Relaxed crystal structures

Ni3ZnB (Pm-3m), relaxed in r2SCAN:
{"group": "Pm-3m", "cell": {"a": 3.771}, "sites": [["Zn", "1a", 0, 0, 0], ["B", "1b", 0.5, 0.5, 0.5], ["Ni", "3c", 0, 0.5, 0.5]]}

Cr3Ni (P4/mmm), relaxed in r2SCAN:
{"group": "P4/mmm", "cell": {"a": 4.108, "c": 2.995}, "sites": [["Cr", "1a", 0, 0, 0], ["Cr", "2e", 0, 0.5, 0.5], ["Ni", "1c", 0.5, 0.5, 0]]}

Cr3Ni (Pm-3m), no spin, relaxed in r2SCAN:
{"group": "Pm-3m", "cell": {"a": 3.542}, "sites": [["Cr", "3c", 0, 0.5, 0.5], ["Ni", "1a", 0, 0, 0]]}
